Relaxed point defects in LaBe3N3 (Pm-3n)

Each is one defect in a periodic cell, named by the atoms that it adds and removes. Nearby atoms may have rearranged, and its site needn't be the most stable one. Unless it was free, the lattice is the bulk crystal's, which may come from another functional.

One N vacancy (Be48La16N47, net moment 1 μB), relaxed in r2SCAN:
111
Lattice="10.0363 0 0 0 10.0363 0 0 0 10.0363" pbc="T T T"
La 0.043 0.033 0
Be 2.579 1.109 0
Be 7.557 1.25 0
N 3.652 2.509 0
N 6.273 2.509 0
N 8.894 2.509 0
Be 7.557 3.769 0
Be 2.579 3.909 0
La 0.043 4.985 0
La 5.09 5.058 0
Be 2.519 6.297 0
Be 7.567 6.272 0
N 1.265 7.527 0
N 3.78 7.527 0
N 6.286 7.527 0
N 8.79 7.527 0
Be 2.519 8.758 0
Be 7.567 8.782 0
La 5.09 9.996 0
Be 0.006 7.527 1.241
N 7.529 0.011 1.255
Be 4.988 2.509 1.26
N 2.514 5.044 1.259
N 7.529 5.007 1.255
Be 5.024 7.527 1.27
N 2.514 10.01 1.259
Be 9.966 2.509 1.4
Be 3.764 0.002 2.504
Be 8.781 0.006 2.507
N 5.017 1.254 2.498
N 10.031 1.25 2.535
La 2.466 2.509 2.476
La 7.455 2.509 2.549
N 5.017 3.764 2.498
N 10.031 3.768 2.535
Be 1.255 5.032 2.523
Be 3.764 5.016 2.504
Be 6.273 5.024 2.514
Be 8.781 5.013 2.507
N 5.026 6.273 2.51
N 10.034 6.273 2.516
La 2.512 7.527 2.517
La 7.547 7.527 2.513
N 5.026 8.781 2.51
N 10.034 8.781 2.516
Be 1.255 10.023 2.523
Be 6.273 10.031 2.514
Be 4.978 2.509 3.763
Be 10.027 2.509 3.788
N 2.511 5.025 3.764
N 7.519 5.019 3.764
Be 0.002 7.527 3.764
Be 5.027 7.527 3.764
N 2.511 10.03 3.764
N 7.519 10.035 3.764
Be 7.522 1.239 5.018
Be 2.503 1.268 5.018
N 1.244 2.509 5.018
N 3.755 2.509 5.018
N 6.259 2.509 5.018
N 8.765 2.509 5.018
Be 2.503 3.75 5.018
Be 7.522 3.779 5.018
La 4.999 5.022 5.018
La 10.034 5.026 5.018
Be 2.507 6.273 5.018
Be 7.518 6.273 5.018
N 1.255 7.527 5.018
N 3.766 7.527 5.018
N 6.273 7.527 5.018
N 8.779 7.527 5.018
Be 2.507 8.782 5.018
Be 7.518 8.781 5.018
La 4.999 10.033 5.018
La 10.034 10.028 5.018
Be 10.027 2.509 6.249
Be 4.978 2.509 6.273
N 2.511 5.025 6.272
N 7.519 5.019 6.272
Be 0.002 7.527 6.273
Be 5.027 7.527 6.272
N 2.511 10.03 6.272
N 7.519 10.035 6.272
Be 3.764 0.002 7.533
Be 8.781 0.006 7.529
N 5.017 1.254 7.538
N 10.031 1.25 7.501
La 7.455 2.509 7.487
N 5.017 3.764 7.538
N 10.031 3.768 7.501
Be 1.255 5.032 7.514
Be 3.764 5.016 7.533
Be 6.273 5.024 7.522
Be 8.781 5.013 7.529
N 5.026 6.273 7.526
N 10.034 6.273 7.52
La 2.512 7.527 7.519
La 7.547 7.527 7.524
N 5.026 8.781 7.526
N 10.034 8.781 7.52
Be 1.255 10.023 7.514
Be 6.273 10.031 7.522
La 2.466 2.509 7.561
Be 9.966 2.509 8.636
N 7.529 0.011 8.782
Be 4.988 2.509 8.777
N 2.514 5.044 8.777
N 7.529 5.007 8.782
Be 0.006 7.527 8.796
Be 5.024 7.527 8.766
N 2.514 10.01 8.777
